Relaxed crystal structures

CsTi2Cl7 (P2/c), relaxed in r2SCAN+U+rVV10:
{"group": "P2/c", "cell": {"a": 6.914, "b": 6.233, "c": 12.014, "beta": 92.29}, "sites": [["Cs", "2e", 0, 0.1242, 0.25], ["Ti", "4g", 0.4278, 0.2592, 0.5684], ["Cl", "2f", 0.5, 0.9217, 0.25], ["Cl", "4g", 0.1354, 0.3772, 0.6237], ["Cl", "4g", 0.2746, 0.082, 0.9972], ["Cl", "4g", 0.3831, 0.4245, 0.3822]]}

CsTiCl4 (P4/mbm), relaxed in r2SCAN+U+rVV10:
{"group": "P4/mbm", "cell": {"a": 6.647, "c": 7.923}, "sites": [["Ti", "2a", 0, 0, 0], ["Cs", "2c", 0, 0.5, 0.5], ["Cl", "4e", 0, 0, 0.2995], ["Cl", "4g", 0.1732, 0.6732, 0]]}

CuTiCl6 (P-421m), relaxed in r2SCAN+U+rVV10:
{"group": "P-42_1m", "cell": {"a": 5.397, "c": 14.762}, "sites": [["Cu", "2a", 0, 0, 0], ["Ti", "2c", 0, 0.5, 0.328], ["Cl", "4e", 0.2585, 0.7585, 0.077], ["Cl", "4e", 0.2335, 0.7335, 0.4129], ["Cl", "4e", 0.2639, 0.7639, 0.7555]]}

CuTiCl6 (P-1), relaxed in r2SCAN+U+rVV10:
{"group": "P-1", "cell": {"a": 5.862, "b": 6.006, "c": 10.896, "alpha": 100.99, "beta": 89.64, "gamma": 90.26}, "sites": [["Cu", "1a", 0, 0, 0], ["Cu", "1e", 0.5, 0.5, 0], ["Ti", "2i", 0.7512, 0.4597, 0.393], ["Cl", "2i", 0.8902, 0.1653, 0.2643], ["Cl", "2i", 0.6136, 0.6538, 0.2584], ["Cl", "2i", 0.0803, 0.6912, 0.4244], ["Cl", "2i", 0.4208, 0.2535, 0.4294], ["Cl", "2i", 0.3259, 0.2056, 0.0608], ["Cl", "2i", 0.1724, 0.7081, 0.0642]]}

AgTiCl6 (P-1), relaxed in r2SCAN+U+rVV10:
{"group": "P-1", "cell": {"a": 5.938, "b": 6.366, "c": 10.992, "alpha": 104.83, "beta": 90.68, "gamma": 77.18}, "sites": [["Ag", "1a", 0, 0, 0], ["Ag", "1e", 0.5, 0.5, 0], ["Ti", "2i", 0.7483, 0.5064, 0.3968], ["Cl", "2i", 0.6602, 0.2631, 0.2302], ["Cl", "2i", 0.8294, 0.7435, 0.3024], ["Cl", "2i", 0.3717, 0.7211, 0.4624], ["Cl", "2i", 0.1252, 0.2815, 0.3967], ["Cl", "2i", 0.2163, 0.2902, 0.031], ["Cl", "2i", 0.2651, 0.8303, 0.1351]]}

CuTiCl6 (P-1), relaxed in r2SCAN+U+rVV10:
{"group": "P-1", "cell": {"a": 5.792, "b": 6.078, "c": 11.074, "alpha": 105.48, "beta": 88.88, "gamma": 80.53}, "sites": [["Cu", "1a", 0, 0, 0], ["Cu", "1e", 0.5, 0.5, 0], ["Ti", "2i", 0.7555, 0.5024, 0.3946], ["Cl", "2i", 0.6577, 0.2537, 0.2266], ["Cl", "2i", 0.8625, 0.7471, 0.3029], ["Cl", "2i", 0.3836, 0.7294, 0.4639], ["Cl", "2i", 0.1221, 0.2692, 0.3961], ["Cl", "2i", 0.2035, 0.3028, 0.0341], ["Cl", "2i", 0.2712, 0.8294, 0.1083]]}

CuTiCl6 (P2), relaxed in r2SCAN+U+rVV10:
{"group": "P2", "cell": {"a": 6.002, "b": 11.238, "c": 6.991, "beta": 117.96}, "sites": [["Cu", "2e", 0.1312, 0, 0.2667], ["Ti", "1a", 0, 0.3824, 0], ["Ti", "1c", 0.5, 0.5841, 0], ["Cl", "2e", 0.2568, -0.018, 0.0134], ["Cl", "1d", 0.5, 0.0864, 0.5], ["Cl", "1b", 0, 0.9285, 0.5], ["Cl", "2e", 0.9776, 0.2574, 0.2329], ["Cl", "2e", 0.4929, 0.7076, 0.2383], ["Cl", "2e", 0.4397, 0.4121, 0.2131], ["Cl", "2e", 0.0585, 0.5528, 0.7883]]}
